Relaxed surfaces of Sc4AsS3 (I4/mmm)

Miller indices refer to the conventional cell with roughly a = 5.3 Å, c = 10.6 Å. A slab's termination, or an adsorbate's site, needn't be the most stable one. Unless it was free, the lattice is the bulk crystal's, which may come from another functional.

A (001) slab (3 As, 9 S and 12 Sc atoms), relaxed in r2SCAN with the first 8 atoms held:
24
Lattice="5.2848 0 0 0 5.2848 0 0 0 28.101" pbc="T T F"
Sc 0 0 12.744
S 2.642 0 12.736
S 0 2.642 12.736
Sc 2.642 2.642 12.727
S 0 0 15.374
Sc 2.642 0 15.374
Sc 0 2.642 15.374
As 2.642 2.642 15.374
S 2.642 0 7.323
S 0 2.642 7.323
Sc 0 0 7.596
Sc 2.642 2.642 7.679
As 0 0 10.136
Sc 2.642 0 10.051
Sc 0 2.642 10.051
S 2.642 2.642 10.149
S 2.642 0 17.965
S 0 2.642 17.965
Sc 2.642 2.642 18.039
Sc 0 0 18.051
Sc 2.642 0 20.459
Sc 0 2.642 20.459
S 2.642 2.642 20.668
As 0 0 20.905
